Relaxed crystal structures

AcWN3 (R3c), relaxed in r2SCAN+rVV10:
{"group": "R3c", "cell": {"a": 5.738, "c": 14.143}, "sites": [["Ac", "6a", 0, 0, 0.26], ["W", "6a", 0, 0, 0.015], ["N", "18b", 0.5164, -0.0001, 0.2441]]}

AcScS3 (Pnma), relaxed in r2SCAN+rVV10:
{"group": "Pnma", "cell": {"a": 7.245, "b": 9.75, "c": 6.698}, "sites": [["Ac", "4c", 0.085, 0.25, 0.9739], ["Sc", "4b", 0, 0, 0.5], ["S", "4c", 0.4802, 0.25, 0.0973], ["S", "8d", 0.3064, 0.0495, 0.6879]]}

Ac2MgHfS6 (P21/c), relaxed in r2SCAN+rVV10:
{"group": "P2_1/n", "cell": {"a": 6.69, "b": 7.237, "c": 9.696, "beta": 89.62}, "sites": [["Ac", "4e", 0.9733, 0.0863, 0.2488], ["Hf", "2b", 0.5, 0, 0], ["Mg", "2c", 0.5, 0, 0.5], ["S", "4e", 0.0971, 0.4815, 0.25], ["S", "4e", 0.6847, 0.3025, 0.0489], ["S", "4e", 0.6904, 0.3103, 0.4514]]}

Ac2MgHfSe6 (P21/c), relaxed in r2SCAN+rVV10:
{"group": "P2_1/n", "cell": {"a": 6.919, "b": 7.62, "c": 10.109, "beta": 89.57}, "sites": [["Ac", "4e", 0.9655, 0.0968, 0.2489], ["Hf", "2b", 0.5, 0, 0], ["Mg", "2c", 0.5, 0, 0.5], ["Se", "4e", 0.1059, 0.4812, 0.2497], ["Se", "4e", 0.6772, 0.3066, 0.0512], ["Se", "4e", 0.6831, 0.3148, 0.4491]]}

Ac2MgTiS6 (P21/c), relaxed in r2SCAN+rVV10:
{"group": "P2_1/n", "cell": {"a": 6.61, "b": 7.115, "c": 9.569, "beta": 89.96}, "sites": [["Ac", "4e", 0.9747, 0.0845, 0.2497], ["Ti", "2b", 0.5, 0, 0], ["Mg", "2c", 0.5, 0, 0.5], ["S", "4e", 0.0862, 0.4894, 0.2557], ["S", "4e", 0.6845, 0.2972, 0.0443], ["S", "4e", 0.6981, 0.3121, 0.4562]]}

AcHfPS2 (Pnma), relaxed in rev-vdW-DF2:
{"group": "Pnma", "cell": {"a": 7.195, "b": 9.991, "c": 6.591}, "sites": [["Ac", "4c", 0.0856, 0.25, 0.9755], ["Hf", "4b", 0, 0, 0.5], ["P", "4c", 0.4942, 0.25, 0.0747], ["S", "8d", 0.312, 0.0412, 0.6791]]}

Ac2MgHfTe6 (P21/c), relaxed in r2SCAN+rVV10:
{"group": "P2_1/n", "cell": {"a": 7.362, "b": 8.247, "c": 10.844, "beta": 89.66}, "sites": [["Ac", "4e", 0.9527, 0.1112, 0.2493], ["Hf", "2b", 0.5, 0, 0], ["Mg", "2c", 0.5, 0, 0.5], ["Te", "4e", 0.1215, 0.48, 0.2498], ["Te", "4e", 0.6656, 0.3126, 0.0538], ["Te", "4e", 0.6728, 0.3212, 0.4463]]}

Ac2MgZrTe6 (P21/c), relaxed in r2SCAN+rVV10:
{"group": "P2_1/n", "cell": {"a": 7.366, "b": 8.273, "c": 10.863, "beta": 89.55}, "sites": [["Ac", "4e", 0.9522, 0.1119, 0.2483], ["Zr", "2b", 0.5, 0, 0], ["Mg", "2c", 0.5, 0, 0.5], ["Te", "4e", 0.1232, 0.4788, 0.2485], ["Te", "4e", 0.6652, 0.3144, 0.0548], ["Te", "4e", 0.6709, 0.3201, 0.4455]]}

CaAc2ZrTe6 (P21/c), relaxed in rev-vdW-DF2:
{"group": "P2_1/n", "cell": {"a": 7.367, "b": 8.415, "c": 11.078, "beta": 90.23}, "sites": [["Ac", "4e", 0.947, 0.1165, 0.2519], ["Zr", "2b", 0.5, 0, 0], ["Ca", "2c", 0.5, 0, 0.5], ["Te", "4e", 0.1356, 0.4702, 0.2578], ["Te", "4e", 0.6514, 0.3113, 0.0612], ["Te", "4e", 0.6676, 0.3295, 0.4404]]}

CaAc2ZrTe6 (P21/c), relaxed in r2SCAN+rVV10:
{"group": "P2_1/n", "cell": {"a": 7.434, "b": 8.412, "c": 11.101, "beta": 90.14}, "sites": [["Ac", "4e", 0.9507, 0.1129, 0.2515], ["Zr", "2b", 0.5, 0, 0], ["Ca", "2c", 0.5, 0, 0.5], ["Te", "4e", 0.1348, 0.4682, 0.2581], ["Te", "4e", 0.6553, 0.3092, 0.0619], ["Te", "4e", 0.673, 0.3277, 0.44]]}

Ac2MgHfTe6 (P21/c), relaxed in r2SCAN+rVV10:
{"group": "P2_1/c", "cell": {"a": 8.912, "b": 15.416, "c": 9.188, "beta": 90.19}, "sites": [["Ac", "4e", 0.1254, 0.8294, 0.4148], ["Ac", "4e", 0.6246, 0.829, 0.4039], ["Hf", "4e", 0.1281, 0.048, 0.1565], ["Mg", "4e", 0.6197, 0.0573, 0.1489], ["Te", "4e", 0.1248, 0.2108, 0.3058], ["Te", "4e", 0.6248, 0.2136, 0.3089], ["Te", "4e", 0.1186, 0.4935, 0.1616], ["Te", "4e", 0.6315, 0.4915, 0.1559], ["Te", "4e", 0.1175, 0.8835, 0.0262], ["Te", "4e", 0.635, 0.8855, 0.0284]]}

Ac2MgHfTe6 (P21/c), relaxed in r2SCAN+rVV10:
{"group": "P2_1/c", "cell": {"a": 7.257, "b": 10.628, "c": 8.795, "beta": 107.76}, "sites": [["Ac", "4e", 0.5004, 0.2526, 0.1249], ["Hf", "2a", 0, 0, 0], ["Mg", "2c", 0, 0, 0.5], ["Te", "4e", 0.8607, 0.2518, 0.9653], ["Te", "4e", 0.2801, 0.0516, 0.3116], ["Te", "4e", 0.2749, 0.0516, 0.8265]]}
